Relaxed structures: CsRbBr2

In CsRbBr2, every Br atom was replaced by Cl or I. Each began in the structure of CsRbBr2, and the atoms and the lattice relaxed within its symmetry.

CsRbBr2 (P-3m1), relaxed in PBEsol (VASP):
{"group": "P-3m1", "cell": {"a": 4.834, "c": 8.548}, "sites": [["Br", "2d", "1/3", "2/3", 0.7372], ["Cs", "1a", 0, 0, 0], ["Rb", "1b", 0, 0, 0.5]]}

CsRbI2 (P-3m1), held on the lattice of CsRbBr2, relaxed in PBEsol (VASP):
{"group": "P-3m1", "cell": {"a": 4.834, "c": 8.548}, "sites": [["Cs", "1a", 0, 0, 0], ["I", "2d", "1/3", "2/3", 0.7351], ["Rb", "1b", 0, 0, 0.5]]}
